Relaxed structures: Sc2PO

In Sc2PO, every O atom was replaced by C or N. Each began in the structure of Sc2PO, and the atoms and the lattice relaxed within its symmetry.

Sc2PO (R-3m), relaxed in PBEsol (our DFT code):
{"group": "R-3m", "cell": {"a": 3.422, "c": 16.841}, "sites": [["O", "3b", 0, 0, 0.5], ["P", "3a", 0, 0, 0], ["Sc", "6c", 0, 0, 0.2398]]}

Sc2PO (R-3m), relaxed in N12 (VASP):
{"group": "R-3m", "cell": {"a": 3.389, "c": 16.74}, "sites": [["O", "3b", 0, 0, 0.5], ["P", "3a", 0, 0, 0], ["Sc", "6c", 0, 0, 0.2405]]}

Sc2PO (R-3m), relaxed in optB88-vdW (VASP):
{"group": "R-3m", "cell": {"a": 3.463, "c": 16.985}, "sites": [["O", "3b", 0, 0, 0.5], ["P", "3a", 0, 0, 0], ["Sc", "6c", 0, 0, 0.2401]]}

Sc2PO (R-3m), relaxed in SCAN (VASP):
{"group": "R-3m", "cell": {"a": 3.463, "c": 16.912}, "sites": [["O", "3b", 0, 0, 0.5], ["P", "3a", 0, 0, 0], ["Sc", "6c", 0, 0, 0.2405]]}

Sc2PO (R-3m), relaxed in HSE06 (our DFT code):
{"group": "R-3m", "cell": {"a": 3.457, "c": 16.879}, "sites": [["O", "3b", 0, 0, 0.5], ["P", "3a", 0, 0, 0], ["Sc", "6c", 0, 0, 0.2408]]}

Sc2PO (R-3m), relaxed in LDA (SIESTA):
{"group": "R-3m", "cell": {"a": 3.387, "c": 16.687}, "sites": [["O", "3b", 0, 0, 0.5], ["P", "3a", 0, 0, 0], ["Sc", "6c", 0, 0, 0.2395]]}

Sc2PC (R-3m), relaxed in PBEsol (our DFT code):
{"group": "R-3m", "cell": {"a": 3.325, "c": 18.87}, "sites": [["C", "3b", 0, 0, 0.5], ["P", "3a", 0, 0, 0], ["Sc", "6c", 0, 0, 0.2327]]}

Sc2PC (R-3m), relaxed in N12 (VASP):
{"group": "R-3m", "cell": {"a": 3.307, "c": 18.488}, "sites": [["C", "3b", 0, 0, 0.5], ["P", "3a", 0, 0, 0], ["Sc", "6c", 0, 0, 0.2341]]}

Sc2PC (R-3m), relaxed in optB88-vdW (VASP):
{"group": "R-3m", "cell": {"a": 3.369, "c": 18.959}, "sites": [["C", "3b", 0, 0, 0.5], ["P", "3a", 0, 0, 0], ["Sc", "6c", 0, 0, 0.2328]]}

Sc2PC (R-3m), relaxed in SCAN (VASP):
{"group": "R-3m", "cell": {"a": 3.368, "c": 18.952}, "sites": [["C", "3b", 0, 0, 0.5], ["P", "3a", 0, 0, 0], ["Sc", "6c", 0, 0, 0.2327]]}

Sc2PC (R-3m), relaxed in HSE06 (our DFT code):
{"group": "R-3m", "cell": {"a": 3.346, "c": 19.13}, "sites": [["C", "3b", 0, 0, 0.5], ["P", "3a", 0, 0, 0], ["Sc", "6c", 0, 0, 0.2314]]}

Sc2PN (R-3m), relaxed in r2SCAN (our DFT code):
{"group": "R-3m", "cell": {"a": 3.413, "c": 17.51}, "sites": [["N", "3b", 0, 0, 0.5], ["P", "3a", 0, 0, 0], ["Sc", "6c", 0, 0, 0.2376]]}

Sc2PN (R-3m), relaxed in PBEsol (our DFT code):
{"group": "R-3m", "cell": {"a": 3.362, "c": 17.481}, "sites": [["N", "3b", 0, 0, 0.5], ["P", "3a", 0, 0, 0], ["Sc", "6c", 0, 0, 0.2368]]}

Sc2PN (R-3m), relaxed in N12 (VASP):
{"group": "R-3m", "cell": {"a": 3.336, "c": 17.295}, "sites": [["N", "3b", 0, 0, 0.5], ["P", "3a", 0, 0, 0], ["Sc", "6c", 0, 0, 0.2374]]}

Sc2PN (R-3m), relaxed in optB88-vdW (VASP):
{"group": "R-3m", "cell": {"a": 3.409, "c": 17.557}, "sites": [["N", "3b", 0, 0, 0.5], ["P", "3a", 0, 0, 0], ["Sc", "6c", 0, 0, 0.2373]]}

Sc2PN (R-3m), relaxed in SCAN (VASP):
{"group": "R-3m", "cell": {"a": 3.411, "c": 17.515}, "sites": [["N", "3b", 0, 0, 0.5], ["P", "3a", 0, 0, 0], ["Sc", "6c", 0, 0, 0.2376]]}

Sc2PN (R-3m), relaxed in HSE06 (our DFT code):
{"group": "R-3m", "cell": {"a": 3.406, "c": 17.461}, "sites": [["N", "3b", 0, 0, 0.5], ["P", "3a", 0, 0, 0], ["Sc", "6c", 0, 0, 0.2377]]}

Sc2PN (R-3m), relaxed in LDA (SIESTA):
{"group": "R-3m", "cell": {"a": 3.333, "c": 17.348}, "sites": [["N", "3b", 0, 0, 0.5], ["P", "3a", 0, 0, 0], ["Sc", "6c", 0, 0, 0.2368]]}

Sc2PC (R-3m), held on the lattice of Sc2PO, relaxed in r2SCAN (our DFT code):
{"group": "R-3m", "cell": {"a": 3.464, "c": 16.927}, "sites": [["C", "3b", 0, 0, 0.5], ["P", "3a", 0, 0, 0], ["Sc", "6c", 0, 0, 0.2377]]}

Sc2PC (R-3m), held on the lattice of Sc2PO, relaxed in PBEsol (our DFT code):
{"group": "R-3m", "cell": {"a": 3.422, "c": 16.841}, "sites": [["C", "3b", 0, 0, 0.5], ["P", "3a", 0, 0, 0], ["Sc", "6c", 0, 0, 0.2376]]}

Sc2PC (R-3m), held on the lattice of Sc2PO, relaxed in N12 (VASP):
{"group": "R-3m", "cell": {"a": 3.389, "c": 16.74}, "sites": [["C", "3b", 0, 0, 0.5], ["P", "3a", 0, 0, 0], ["Sc", "6c", 0, 0, 0.2382]]}

Sc2PC (R-3m), held on the lattice of Sc2PO, relaxed in optB88-vdW (VASP):
{"group": "R-3m", "cell": {"a": 3.463, "c": 16.985}, "sites": [["C", "3b", 0, 0, 0.5], ["P", "3a", 0, 0, 0], ["Sc", "6c", 0, 0, 0.2376]]}

Sc2PC (R-3m), held on the lattice of Sc2PO, relaxed in SCAN (VASP):
{"group": "R-3m", "cell": {"a": 3.463, "c": 16.911}, "sites": [["C", "3b", 0, 0, 0.5], ["P", "3a", 0, 0, 0], ["Sc", "6c", 0, 0, 0.2378]]}

Sc2PC (R-3m), held on the lattice of Sc2PO, relaxed in HSE06 (our DFT code):
{"group": "R-3m", "cell": {"a": 3.456, "c": 16.879}, "sites": [["C", "3b", 0, 0, 0.5], ["P", "3a", 0, 0, 0], ["Sc", "6c", 0, 0, 0.2371]]}
